Relaxed structures from a DFT study of interstitial H at the coherent twin boundary on (111) in InAs (F-43m)

They can include metastable forms and reference structures, such as a clean host or a free molecule. Learned potentials proposed many of the starting structures, and made any amorphous part.

A guest at one site (As120HIn120, charge +1), relaxed in r2SCAN:
241
Lattice="12.9594 -7.4821 0 0 14.9643 0 0 0 35.287" pbc="T T T"
As 0.332 0.194 2.497
As 6.484 -3.743 2.632
As 10.792 -3.731 2.63
As 4.369 0.013 2.626
As 8.647 -0.024 2.623
As 12.958 0.007 2.632
As 6.482 3.744 2.635
As 10.791 3.663 2.613
As 2.194 3.779 2.626
As 4.301 7.503 2.623
As 8.566 7.516 2.613
As 2.164 11.214 2.63
H 12.039 6.953 2.999
In 6.501 -1.258 3.528
In 10.807 -1.239 3.531
In 8.606 2.443 3.528
In 4.328 2.5 3.532
In 6.417 6.234 3.528
In 2.16 6.261 3.528
In 4.33 9.982 3.531
In 8.641 -4.961 3.554
In 2.282 -1.291 3.556
In 0.022 2.625 3.556
In 0.023 9.966 3.554
In 10.318 5.959 3.721
As 10.795 -1.25 6.17
As 2.161 -1.247 6.181
As 6.474 -1.248 6.168
As -0.001 2.497 6.181
As 4.319 2.495 6.17
As 8.631 2.491 6.17
As 12.954 2.472 6.183
As 2.155 6.233 6.168
As 6.471 6.232 6.17
As 4.313 9.976 6.17
As 8.617 9.985 6.183
As 10.786 6.229 6.254
In 10.78 -6.198 7.066
In 8.633 -2.482 7.071
In 12.956 -2.485 7.074
In 6.473 1.242 7.066
In 10.784 1.238 7.071
In 2.166 1.252 7.067
In 4.311 4.987 7.066
In 8.598 4.965 7.115
In 2.165 8.719 7.071
In 6.462 8.723 7.071
In 0.021 12.437 7.065
In 4.324 12.465 7.074
As 10.797 -6.235 9.711
As 8.636 -2.494 9.717
As 12.955 -2.493 9.718
As 2.156 1.246 9.713
As 6.473 1.243 9.713
As 10.794 1.246 9.717
As 4.312 4.986 9.713
As 8.626 4.981 9.748
As 12.957 4.988 9.711
As 2.157 8.728 9.717
As 6.475 8.727 9.717
As 4.318 12.468 9.718
In 12.957 -4.988 10.598
In 2.158 -1.247 10.598
In 6.476 -1.249 10.601
In 10.795 -1.247 10.602
In 4.316 2.493 10.599
In 8.631 2.48 10.609
In 12.956 2.493 10.598
In 2.155 6.235 10.601
In 6.462 6.237 10.609
In 10.797 6.235 10.596
In 4.316 9.974 10.602
In 8.635 9.976 10.598
As 12.957 -4.989 13.236
As 6.477 -1.248 13.239
As 10.797 -1.247 13.239
As 4.316 2.493 13.237
As 8.636 2.491 13.245
As 12.957 2.494 13.236
As 2.157 6.235 13.239
As 6.474 6.235 13.245
As 10.798 6.235 13.234
As 4.317 9.976 13.239
As 8.638 9.976 13.236
As 2.157 13.717 13.236
In 12.957 -7.482 14.118
In 10.797 -3.742 14.118
In 4.317 -0.001 14.118
In 8.636 -0.003 14.124
In 12.956 0 14.119
In 2.157 3.741 14.118
In 6.475 3.739 14.121
In 10.797 3.741 14.118
In 4.314 7.483 14.124
In 8.637 7.482 14.118
In 2.157 11.223 14.118
In 6.477 11.222 14.119
As 12.958 -7.482 16.759
As 6.479 -3.741 16.759
As 10.798 -3.741 16.759
As 4.318 0 16.759
As 8.638 0 16.763
As 2.158 3.741 16.759
As 6.478 3.741 16.761
As 10.798 3.742 16.758
As -0.001 7.483 16.759
As 4.318 7.483 16.763
As 8.639 7.482 16.758
As 2.158 11.224 16.759
In 10.798 -6.235 17.638
In 4.318 -2.494 17.638
In 8.638 -2.495 17.64
In 12.958 -2.494 17.638
In 2.158 1.247 17.639
In 6.477 1.247 17.64
In 10.798 1.248 17.638
In 4.317 4.988 17.64
In 8.638 4.988 17.638
In 12.958 4.989 17.639
In 2.157 8.73 17.64
In 6.479 8.729 17.638
As 10.8 -6.234 20.281
As 4.32 -2.493 20.281
As 8.64 -2.493 20.282
As 2.16 1.248 20.281
As 6.479 1.248 20.282
As 10.8 1.249 20.281
As 0 4.989 20.281
As 4.32 4.989 20.282
As 8.64 4.989 20.281
As 2.16 8.731 20.282
As 6.48 8.731 20.281
As 0 12.472 20.281
In 8.64 -4.987 21.159
In 2.16 -1.246 21.158
In 6.479 -1.246 21.158
In 10.8 -1.246 21.158
In 0 2.495 21.158
In 4.319 2.495 21.159
In 8.64 2.495 21.157
In 2.159 6.236 21.158
In 6.479 6.237 21.157
In 10.799 6.236 21.158
In 0 9.978 21.159
In 4.32 9.977 21.158
As 8.641 -4.986 23.803
As 2.161 -1.245 23.802
As 6.481 -1.245 23.802
As 10.801 -1.245 23.802
As 0.001 2.496 23.802
As 4.321 2.496 23.803
As 8.642 2.496 23.801
As 2.161 6.238 23.802
As 6.481 6.239 23.801
As 10.801 6.238 23.802
As 0.002 9.978 23.803
As 4.322 9.978 23.802
In 6.481 -3.739 24.683
In 10.801 -3.738 24.683
In 0.001 0.002 24.684
In 4.321 0.001 24.683
In 8.641 0.002 24.683
In 2.161 3.744 24.683
In 6.483 3.744 24.679
In 10.801 3.744 24.683
In 0.001 7.484 24.683
In 4.321 7.484 24.683
In 8.641 7.484 24.683
In 2.162 11.225 24.683
As 6.483 -3.737 27.339
As 10.803 -3.736 27.339
As 0.005 0.004 27.34
As 4.324 0.003 27.339
As 8.643 0.003 27.339
As 2.163 3.745 27.339
As 6.488 3.748 27.334
As 10.804 3.745 27.339
As 0.004 7.485 27.339
As 4.323 7.486 27.339
As 8.644 7.487 27.339
As 2.165 11.226 27.339
In 8.643 -4.983 28.21
In 2.165 -1.244 28.213
In 6.484 -1.243 28.214
In 10.804 -1.242 28.214
In 0.003 2.499 28.212
In 4.329 2.501 28.201
In 8.645 2.497 28.21
In 2.164 6.239 28.214
In 6.484 6.241 28.21
In 10.804 6.239 28.211
In 0.005 9.979 28.21
In 4.325 9.98 28.214
As 4.338 2.506 30.847
As 8.642 -4.981 30.858
As 2.166 -1.242 30.862
As 6.485 -1.243 30.862
As 10.804 -1.242 30.863
As 0.006 2.5 30.862
As 8.647 2.496 30.858
As 2.165 6.24 30.862
As 6.484 6.243 30.858
As 10.805 6.24 30.861
As 0.006 9.977 30.858
As 4.325 9.98 30.863
In 10.801 -6.228 31.726
In 4.326 -2.49 31.735
In 8.645 -2.488 31.736
In 2.181 1.261 31.708
In 6.488 1.252 31.733
In 10.807 1.252 31.736
In 0.005 4.994 31.735
In 4.327 4.995 31.733
In 8.642 4.991 31.721
In 2.166 8.734 31.736
In 6.486 8.736 31.736
In 0.006 12.47 31.726
As 10.795 -6.221 34.383
As 4.33 -2.493 34.388
As 8.646 -2.489 34.387
As 2.203 1.273 34.355
As 6.489 1.251 34.384
As 10.809 1.253 34.389
As 0.004 4.999 34.388
As 4.327 4.997 34.384
As 8.626 4.982 34.375
As 2.166 8.734 34.387
As 6.488 8.736 34.389
As 0.008 12.462 34.383
In 0.029 0.019 35.134
In 10.788 3.754 35.237
In 8.644 7.468 35.237
In 6.491 -3.736 35.271
In 10.807 -3.726 35.266
In 4.338 -0.002 35.262
In 8.648 0.006 35.261
In 6.471 3.738 35.273
In 2.165 3.761 35.262
In 0.009 7.492 35.271
In 4.327 7.489 35.261
In 2.176 11.225 35.266

A guest at one site (As120HIn120, charge +1), relaxed in r2SCAN:
241
Lattice="12.9594 -7.4821 0 0 14.9643 0 0 0 35.287" pbc="T T T"
As 6.482 -3.736 2.631
As 10.803 -3.741 2.631
As 4.321 -0.076 2.588
As 8.662 -0.01 2.617
As 10.799 3.741 2.631
As 2.094 3.782 2.588
As 6.549 3.783 2.588
As 0.004 7.484 2.631
As 4.321 7.509 2.617
As 8.638 7.484 2.631
As 12.94 7.473 2.617
As 2.16 11.228 2.631
In 4.322 2.497 2.918
In 8.642 -4.986 3.517
In 12.938 -5.019 3.52
In 10.817 -1.254 3.527
In 6.522 -1.248 3.52
In 8.665 2.463 3.52
In 10.786 6.229 3.527
In 2.179 6.275 3.52
In 6.464 6.275 3.52
In 0.002 9.979 3.517
In 4.322 9.997 3.527
In 2.121 13.716 3.52
H 4.32 2.496 5.03
As 8.642 -4.986 6.16
As 12.949 -4.978 6.162
As 6.482 -1.259 6.162
As 10.802 -1.245 6.168
As 8.654 2.504 6.162
As 2.149 6.245 6.162
As 6.495 6.245 6.162
As 10.801 6.237 6.168
As 0.002 9.979 6.16
As 4.322 9.979 6.168
As 2.162 13.705 6.162
As 4.322 2.497 6.56
In 8.649 -2.499 7.061
In 12.956 -2.488 7.074
In 2.06 1.191 7.124
In 6.585 1.19 7.124
In 10.812 1.248 7.061
In 8.647 4.994 7.074
In 12.955 4.983 7.062
In 4.322 5.109 7.125
In 2.159 8.742 7.061
In 6.486 8.742 7.061
In 10.791 8.73 7.062
In 4.322 12.467 7.074
As 10.799 -6.233 9.711
As 4.321 -2.49 9.72
As 8.643 -2.493 9.711
As 10.803 1.249 9.71
As 0.003 4.989 9.72
As 8.639 4.989 9.72
As 2.161 8.734 9.71
As 6.482 8.734 9.71
As 0 12.471 9.711
As 2.146 1.24 9.758
As 6.497 1.24 9.758
As 4.321 5.008 9.758
In 8.641 -4.986 10.598
In 12.944 -4.982 10.618
In 6.486 -1.261 10.618
In 10.8 -1.244 10.598
In 4.321 2.496 10.609
In 8.657 2.5 10.618
In 2.149 6.25 10.618
In 6.492 6.25 10.618
In 10.802 6.238 10.598
In 0.001 9.978 10.598
In 4.321 9.977 10.598
In 2.156 13.703 10.618
As 8.641 -4.986 13.237
As 10.8 -1.244 13.237
As 4.321 2.496 13.245
As 10.802 6.238 13.237
As 0.002 9.978 13.237
As 4.321 9.978 13.237
As 12.955 -4.984 13.252
As 6.483 -1.25 13.251
As 8.647 2.498 13.251
As 2.157 6.241 13.251
As 6.486 6.241 13.251
As 2.16 13.714 13.252
In 10.795 -3.736 14.126
In -0.001 0.001 14.125
In 4.321 -0.001 14.124
In 8.643 0.001 14.125
In 12.955 0.005 14.126
In 2.159 3.745 14.124
In 6.484 3.745 14.124
In 10.807 3.747 14.126
In 4.321 7.486 14.125
In 8.647 7.488 14.126
In 2.161 11.219 14.126
In 6.481 11.219 14.126
As 6.481 -3.741 16.765
As 10.799 -3.738 16.765
As 0.001 0.002 16.765
As 4.321 0.002 16.764
As 8.641 0.002 16.765
As 2.161 3.743 16.764
As 6.481 3.743 16.764
As 10.803 3.744 16.765
As -0.001 7.486 16.765
As 4.321 7.485 16.764
As 8.643 7.486 16.765
As 2.161 11.223 16.765
In 10.801 -6.232 17.645
In 4.321 -2.493 17.642
In 8.639 -2.492 17.645
In 2.161 1.249 17.643
In 6.481 1.249 17.643
In 10.799 1.25 17.645
In 0 4.991 17.642
In 4.321 4.99 17.643
In 8.641 4.991 17.642
In 2.16 8.73 17.645
In 6.481 8.73 17.645
In 0.002 12.472 17.645
As 10.801 -6.233 20.286
As 4.321 -2.492 20.283
As 8.64 -2.492 20.286
As 2.161 1.249 20.284
As 6.481 1.249 20.284
As 10.8 1.249 20.286
As 0.001 4.99 20.283
As 4.321 4.99 20.284
As 8.641 4.99 20.283
As 2.161 8.731 20.286
As 6.481 8.731 20.286
As 0.002 12.472 20.286
In 8.64 -4.986 21.162
In 2.161 -1.245 21.161
In 6.479 -1.245 21.161
In 10.8 -1.245 21.161
In 0.001 2.496 21.161
In 4.32 2.496 21.161
In 8.64 2.497 21.161
In 2.16 6.236 21.161
In 6.481 6.236 21.161
In 10.8 6.237 21.161
In 0.001 9.978 21.162
In 4.32 9.978 21.161
As 8.64 -4.986 23.804
As 2.161 -1.245 23.804
As 6.48 -1.245 23.804
As 10.8 -1.245 23.804
As 0.001 2.497 23.804
As 4.32 2.496 23.804
As 8.64 2.497 23.804
As 2.16 6.236 23.804
As 6.481 6.236 23.804
As 10.8 6.237 23.804
As 0.001 9.978 23.804
As 4.32 9.978 23.804
In 6.48 -3.739 24.684
In 10.8 -3.739 24.684
In 0.001 0.002 24.682
In 4.32 0.002 24.685
In 8.639 0.002 24.682
In 2.16 3.743 24.685
In 6.48 3.743 24.685
In 10.8 3.743 24.684
In 0 7.484 24.684
In 4.32 7.483 24.682
In 8.64 7.484 24.684
In 2.16 11.225 24.684
As 6.481 -3.739 27.339
As 10.8 -3.739 27.339
As 0.003 0.003 27.336
As 4.321 0.002 27.34
As 8.639 0.003 27.336
As 2.161 3.743 27.34
As 6.481 3.743 27.34
As 10.801 3.744 27.339
As 0.001 7.484 27.339
As 4.321 7.482 27.336
As 8.641 7.484 27.339
As 2.161 11.225 27.339
In 8.641 -4.986 28.212
In 2.161 -1.245 28.211
In 6.482 -1.245 28.211
In 10.798 -1.243 28.208
In 0.001 2.496 28.211
In 4.321 2.496 28.212
In 8.642 2.496 28.211
In 2.162 6.238 28.211
In 6.481 6.238 28.211
In 10.804 6.239 28.208
In 0.002 9.979 28.212
In 4.321 9.975 28.208
As 8.641 -4.986 30.859
As 2.16 -1.246 30.859
As 6.482 -1.246 30.859
As 10.793 -1.241 30.855
As 0 2.496 30.859
As 4.321 2.496 30.86
As 8.642 2.496 30.859
As 2.16 6.239 30.859
As 6.481 6.239 30.859
As 10.808 6.241 30.855
As 0.001 9.978 30.859
As 4.321 9.97 30.855
In 10.8 -6.231 31.735
In 8.64 -2.494 31.735
In 12.954 -2.488 31.715
In 2.16 1.249 31.728
In 6.482 1.249 31.728
In 10.803 1.251 31.735
In 4.321 4.992 31.728
In 8.648 4.994 31.715
In 2.159 8.732 31.735
In 6.483 8.732 31.735
In 0.002 12.47 31.735
In 4.321 12.465 31.715
As 10.799 -6.231 34.385
As 8.641 -2.494 34.385
As 12.934 -2.477 34.364
As 2.16 1.248 34.381
As 6.483 1.248 34.381
As 10.803 1.251 34.385
As 4.321 4.992 34.381
As 8.667 5.006 34.364
As 2.159 8.732 34.385
As 6.483 8.732 34.385
As 4.321 12.442 34.364
As 0.002 12.47 34.385
In 4.322 -0.033 35.206
In 2.131 3.761 35.206
In 6.512 3.761 35.206
In 6.486 -3.741 35.268
In 10.797 -3.742 35.268
In 8.646 0 35.252
In 10.805 3.74 35.268
In 0.003 7.49 35.268
In 4.322 7.49 35.252
In 8.641 7.49 35.268
In 12.957 7.482 35.252
In 2.157 11.224 35.268

A guest at one site (As120HIn120, charge +1), relaxed in r2SCAN:
241
Lattice="12.9594 -7.4821 0 0 14.9643 0 0 0 35.287" pbc="T T T"
As 10.801 -3.745 2.626
As 4.321 -0.047 2.595
As 8.648 -0.006 2.629
As 2.149 3.741 2.623
As 6.494 3.741 2.623
As 10.801 3.737 2.626
As 0.001 7.475 2.628
As 4.321 7.5 2.615
As 8.642 7.474 2.628
As 12.954 7.476 2.629
As 2.159 11.215 2.623
As 6.484 11.215 2.623
In 4.322 2.463 3.374
In 12.953 -4.998 3.506
In 6.495 -1.259 3.5
In 10.805 -1.256 3.513
In 8.651 2.484 3.506
In 2.177 6.243 3.475
In 6.466 6.242 3.475
In 10.797 6.226 3.513
In 0.001 9.97 3.5
In 4.322 9.989 3.514
In 8.643 9.97 3.5
In 2.149 13.706 3.5
As 4.322 2.112 6.024
As 8.67 -4.979 6.147
As 6.497 -1.295 6.149
As 12.933 2.503 6.147
As 2.096 6.285 6.137
As 6.546 6.285 6.137
As 2.146 13.67 6.15
As 12.949 -4.978 6.156
As 10.81 -1.246 6.161
As 8.653 2.503 6.156
As 10.793 6.235 6.161
As 4.322 9.975 6.162
H 4.326 3.561 6.521
In 8.664 -2.504 7.058
In 12.943 -2.502 7.095
In 2.059 1.166 7.08
In 6.585 1.164 7.079
In 10.801 1.241 7.063
In 8.659 4.98 7.095
In 12.939 4.979 7.058
In 10.802 8.722 7.063
In 2.13 8.788 7.056
In 6.514 8.787 7.056
In 4.322 12.463 7.063
In 4.321 5.55 7.251
As 10.799 -6.229 9.712
As 4.321 -2.485 9.71
As 8.644 -2.487 9.708
As 2.144 1.248 9.715
As 6.498 1.247 9.714
As 10.803 1.253 9.712
As 0 4.995 9.734
As 8.642 4.995 9.734
As 12.958 4.996 9.708
As 2.158 8.748 9.708
As 6.484 8.748 9.708
As 4.321 5.024 9.795
In 8.645 -4.975 10.603
In 12.948 -4.982 10.613
In 6.483 -1.252 10.603
In 10.793 -1.236 10.606
In 4.321 2.467 10.571
In 8.653 2.5 10.613
In 12.956 2.507 10.603
In 10.808 6.246 10.606
In 2.13 6.273 10.637
In 6.511 6.273 10.637
In 4.321 9.988 10.6
In 2.159 13.712 10.603
As 8.642 -4.977 13.24
As 2.161 -1.237 13.239
As 6.482 -1.238 13.239
As 10.8 -1.237 13.243
As -0.001 2.501 13.246
As 4.321 2.511 13.213
As 8.643 2.501 13.246
As 10.802 6.245 13.243
As 0.001 9.988 13.24
As 4.321 9.988 13.238
As 2.156 6.253 13.265
As 6.487 6.253 13.265
In 6.481 -3.731 14.124
In 10.799 -3.73 14.128
In 0.001 0.006 14.128
In 4.321 0.015 14.112
In 8.64 0.006 14.128
In 12.951 0.017 14.136
In 2.16 3.748 14.119
In 6.482 3.749 14.119
In 10.802 3.752 14.127
In 4.321 7.501 14.133
In 8.651 7.499 14.136
In 2.161 11.233 14.124
As 6.481 -3.732 16.763
As 10.801 -3.734 16.766
As 0.002 0.007 16.766
As 4.321 0.012 16.754
As 8.64 0.007 16.766
As 2.163 3.748 16.759
As 6.479 3.748 16.759
As 10.8 3.748 16.766
As -0.001 7.492 16.772
As 4.321 7.492 16.77
As 8.643 7.492 16.772
As 2.161 11.232 16.763
In 10.803 -6.227 17.65
In 4.321 -2.483 17.64
In 8.64 -2.487 17.647
In 2.162 1.254 17.644
In 6.479 1.254 17.644
In 10.797 1.255 17.65
In 0.002 4.994 17.643
In 4.32 4.995 17.644
In 8.639 4.994 17.643
In 2.16 8.739 17.649
In 6.481 8.739 17.649
In 0.001 12.477 17.647
As 10.801 -6.23 20.29
As 4.321 -2.487 20.282
As 8.64 -2.489 20.287
As 2.161 1.252 20.285
As 6.48 1.252 20.285
As 10.799 1.252 20.29
As 0.002 4.993 20.284
As 4.321 4.993 20.285
As 8.639 4.993 20.284
As 2.16 8.735 20.289
As 6.481 8.735 20.289
As 0.001 12.475 20.287
In 8.641 -4.983 21.167
In 2.161 -1.242 21.164
In 6.48 -1.242 21.164
In 10.801 -1.243 21.165
In 0.002 2.499 21.166
In 4.32 2.499 21.165
In 8.638 2.499 21.166
In 2.16 6.24 21.165
In 6.48 6.24 21.165
In 10.799 6.239 21.165
In 0 9.981 21.167
In 4.32 9.984 21.165
As 8.64 -4.986 23.808
As 2.161 -1.244 23.806
As 6.48 -1.244 23.806
As 10.8 -1.245 23.806
As 0.001 2.497 23.807
As 4.32 2.496 23.807
As 8.639 2.497 23.807
As 2.16 6.237 23.806
As 6.48 6.237 23.806
As 10.799 6.237 23.806
As 0 9.979 23.808
As 4.32 9.98 23.806
In 6.48 -3.739 24.689
In 10.8 -3.739 24.69
In 0 0.002 24.688
In 4.32 0.002 24.69
In 8.64 0.002 24.688
In 2.16 3.743 24.69
In 6.479 3.743 24.69
In 10.799 3.743 24.69
In 0 7.484 24.69
In 4.32 7.484 24.687
In 8.639 7.484 24.69
In 2.16 11.226 24.689
As 6.481 -3.741 27.343
As 10.801 -3.741 27.344
As 0 0 27.342
As 4.321 0 27.344
As 8.641 0 27.342
As 2.161 3.74 27.344
As 6.48 3.74 27.344
As 10.8 3.741 27.344
As 0.001 7.482 27.344
As 4.321 7.48 27.34
As 8.64 7.482 27.344
As 2.161 11.223 27.343
In 8.641 -4.988 28.218
In 2.16 -1.247 28.217
In 6.482 -1.247 28.217
In 10.801 -1.247 28.218
In 0.001 2.494 28.218
In 4.321 2.494 28.219
In 8.641 2.494 28.218
In 2.161 6.235 28.217
In 6.481 6.235 28.217
In 10.801 6.236 28.218
In 0.001 9.977 28.218
In 4.321 9.974 28.213
As 8.641 -4.99 30.864
As 6.481 -1.249 30.864
As 10.8 -1.249 30.864
As 0 2.491 30.864
As 4.321 2.49 30.866
As 8.641 2.491 30.864
As 2.161 6.232 30.863
As 6.481 6.232 30.863
As 10.801 6.233 30.864
As 0 9.975 30.864
As 4.321 9.968 30.859
As 2.16 13.715 30.864
In 8.641 -2.496 31.739
In 2.16 1.245 31.738
In 6.482 1.245 31.738
In 10.801 1.245 31.739
In 0 4.986 31.735
In 4.321 4.985 31.737
In 8.642 4.986 31.735
In 2.16 8.726 31.735
In 6.483 8.726 31.735
In 10.8 8.727 31.739
In 0.001 12.468 31.739
In 4.321 12.462 31.726
As 8.641 -2.497 34.389
As 12.957 -2.497 34.384
As 2.16 1.242 34.389
As 6.482 1.242 34.389
As 10.801 1.244 34.389
As 4.321 4.984 34.388
As 8.644 4.985 34.384
As 2.158 8.724 34.384
As 6.485 8.724 34.384
As 10.8 8.726 34.389
As 0.001 12.467 34.389
As 4.321 12.451 34.373
In 4.322 -0.022 35.235
In 4.322 7.482 35.248
In 10.801 -3.745 35.262
In 8.643 -0.004 35.264
In 2.157 3.739 35.253
In 6.486 3.739 35.253
In 10.802 3.737 35.262
In 0.001 7.477 35.262
In 8.642 7.477 35.262
In 2.161 11.217 35.259
In 6.482 11.217 35.259
In 0 14.96 35.264

A guest at one site (As120HIn120, charge +1), relaxed in r2SCAN:
241
Lattice="12.9594 -7.4821 0 0 14.9643 0 0 0 35.287" pbc="T T T"
As 6.486 -3.74 2.627
As 10.808 -3.741 2.632
As 0.008 -0.002 2.628
As 4.329 -0.001 2.622
As 8.646 0.001 2.627
As 2.17 3.742 2.628
As 6.499 3.747 2.614
As 10.81 3.744 2.628
As 0.006 7.482 2.629
As 4.326 7.479 2.628
As 8.647 7.484 2.629
As 2.169 11.211 2.614
In 8.645 -4.986 3.499
In 6.488 -1.246 3.502
In 10.805 -1.245 3.5
In 0.011 2.493 3.497
In 4.342 2.499 3.476
In 8.651 2.496 3.499
In 2.166 6.236 3.504
In 6.488 6.236 3.501
In 10.806 6.237 3.504
In 0.009 9.977 3.501
In 4.329 9.973 3.499
In 2.171 13.703 3.476
As 4.355 2.507 6.123
As 8.651 2.5 6.148
As 4.324 9.97 6.148
As 2.17 13.687 6.123
As 8.637 -4.979 6.15
As 6.483 -1.244 6.153
As 10.794 -1.242 6.15
As 0.008 2.494 6.16
As 2.162 6.239 6.158
As 6.486 6.234 6.151
As 10.802 6.238 6.158
As 0.008 9.979 6.151
In 2.194 1.233 6.911
In 10.796 -6.226 7.011
In 8.639 -2.488 7.043
In 12.955 -2.488 7.011
In 6.499 1.249 7.033
In 10.808 1.253 7.031
In 4.324 4.992 7.03
In 8.643 4.99 7.04
In 2.165 8.734 7.041
In 6.483 8.727 7.031
In 0.003 12.473 7.031
In 4.332 12.46 7.032
As 2.491 1.061 9.573
As 8.641 -2.491 9.701
As 12.95 -2.406 9.682
As 6.526 1.242 9.692
As 10.806 1.279 9.688
As 4.323 5.003 9.691
As 8.641 4.997 9.698
As 12.951 4.984 9.692
As 2.158 8.728 9.698
As 6.459 8.715 9.689
As 10.723 8.699 9.682
As 4.35 12.439 9.692
H 1.236 1.782 10.063
In 6.485 -1.247 10.596
In 10.762 -1.187 10.595
In 4.442 2.548 10.624
In 8.658 2.512 10.594
In 6.486 6.237 10.595
In 10.8 6.21 10.619
In 2.184 6.251 10.619
In 0.007 9.975 10.595
In 4.317 9.958 10.594
In 8.574 9.984 10.594
In 2.177 13.592 10.624
In 12.47 -4.701 10.786
As 8.628 -4.979 13.237
As 2.156 -1.244 13.249
As 6.477 -1.242 13.235
As 10.788 -1.236 13.237
As 4.319 2.5 13.249
As 8.631 2.501 13.235
As 12.953 2.504 13.235
As 6.47 6.241 13.235
As 10.775 6.231 13.248
As 2.153 6.263 13.248
As 4.313 9.985 13.235
As 12.942 -4.975 13.319
In 6.467 -3.733 14.127
In 4.323 0 14.126
In 8.629 0.011 14.128
In 12.942 0.016 14.129
In 10.789 3.734 14.133
In 2.177 3.781 14.126
In 6.481 3.753 14.135
In 4.323 7.498 14.132
In 8.619 7.494 14.13
In 12.935 7.452 14.126
In 2.153 11.22 14.135
In 10.753 -3.712 14.175
As 12.954 -7.476 16.763
As 6.472 -3.736 16.766
As 10.785 -3.731 16.8
As 4.316 0.004 16.764
As 8.633 0.007 16.766
As 12.952 0.008 16.767
As 2.154 3.745 16.763
As 6.474 3.747 16.77
As 10.794 3.745 16.769
As 4.315 7.488 16.769
As 8.631 7.487 16.767
As 2.154 11.228 16.771
In 2.157 1.25 17.647
In 4.314 -2.49 17.652
In 8.619 -2.481 17.663
In 12.958 -2.483 17.652
In 6.474 1.252 17.651
In 10.792 1.251 17.655
In 4.314 4.994 17.652
In 8.634 4.993 17.652
In 12.952 4.992 17.652
In 2.154 8.734 17.652
In 6.473 8.736 17.654
In 10.79 8.727 17.653
As 10.796 -6.234 20.291
As 4.316 -2.491 20.291
As 8.633 -2.489 20.299
As 12.957 -2.491 20.291
As 6.475 1.25 20.29
As 10.796 1.25 20.293
As 2.156 1.25 20.286
As 4.315 4.991 20.29
As 8.636 4.991 20.291
As 12.955 4.992 20.29
As 2.156 8.732 20.291
As 6.476 8.732 20.292
In 8.635 -4.986 21.173
In 12.956 -4.986 21.17
In 2.156 -1.244 21.17
In 6.473 -1.243 21.177
In 10.797 -1.244 21.173
In 4.315 2.496 21.171
In 8.635 2.497 21.172
In 12.956 2.497 21.171
In 2.157 6.238 21.173
In 6.476 6.237 21.171
In 10.795 6.237 21.174
In 4.316 9.979 21.172
As 8.639 -4.988 23.812
As 2.159 -1.246 23.81
As 6.478 -1.246 23.815
As 10.799 -1.247 23.812
As -0.001 2.495 23.81
As 4.318 2.494 23.81
As 8.638 2.495 23.811
As 2.159 6.236 23.812
As 6.478 6.235 23.811
As 10.799 6.235 23.813
As -0.001 9.977 23.811
As 4.319 9.977 23.812
In 6.479 -3.741 24.696
In 10.799 -3.741 24.697
In -0.001 0 24.695
In 4.318 0.001 24.698
In 8.639 0 24.696
In 2.159 3.741 24.695
In 6.478 3.741 24.696
In 10.798 3.741 24.696
In -0.001 7.483 24.696
In 4.319 7.482 24.696
In 8.638 7.482 24.696
In 2.159 11.224 24.696
As 6.483 -3.742 27.348
As 10.802 -3.742 27.348
As 0.003 0 27.347
As 4.322 0 27.349
As 8.643 0 27.347
As 2.162 3.74 27.347
As 6.482 3.74 27.348
As 10.802 3.741 27.348
As 0.002 7.482 27.348
As 4.322 7.481 27.348
As 8.642 7.482 27.347
As 2.163 11.223 27.347
In 8.643 -4.989 28.225
In 2.163 -1.247 28.225
In 6.484 -1.248 28.224
In 10.803 -1.247 28.225
In 0.003 2.494 28.225
In 4.323 2.494 28.224
In 8.643 2.494 28.224
In 2.163 6.234 28.223
In 6.483 6.235 28.225
In 10.803 6.235 28.223
In 0.003 9.976 28.225
In 4.323 9.976 28.224
As 8.645 -4.989 30.869
As 2.166 -1.248 30.868
As 6.486 -1.249 30.868
As 10.805 -1.248 30.869
As 0.005 2.493 30.869
As 4.325 2.493 30.868
As 8.646 2.493 30.868
As 2.165 6.232 30.867
As 6.485 6.234 30.869
As 10.806 6.235 30.866
As 0.005 9.975 30.869
As 4.325 9.974 30.868
In 10.805 -6.236 31.744
In 4.327 -2.496 31.741
In 8.646 -2.495 31.745
In 2.166 1.246 31.744
In 6.486 1.246 31.741
In 10.806 1.247 31.744
In 0.005 4.987 31.744
In 4.325 4.987 31.743
In 8.647 4.988 31.74
In 2.166 8.726 31.741
In 6.485 8.728 31.744
In 0.006 12.47 31.743
As 10.806 -6.235 34.392
As 4.328 -2.496 34.388
As 8.648 -2.495 34.393
As 2.167 1.246 34.391
As 6.488 1.246 34.388
As 10.807 1.247 34.392
As 0.006 4.988 34.392
As 4.327 4.987 34.39
As 8.651 4.99 34.387
As 2.167 8.724 34.387
As 6.486 8.728 34.392
As 0.008 12.47 34.39
In 6.487 -3.742 35.265
In 10.808 -3.742 35.267
In 0.007 0 35.264
In 4.329 -0.001 35.26
In 8.647 0 35.265
In 2.167 3.741 35.265
In 6.492 3.743 35.255
In 10.809 3.742 35.265
In 0.007 7.482 35.266
In 4.327 7.48 35.265
In 8.647 7.482 35.266
In 2.168 11.218 35.254
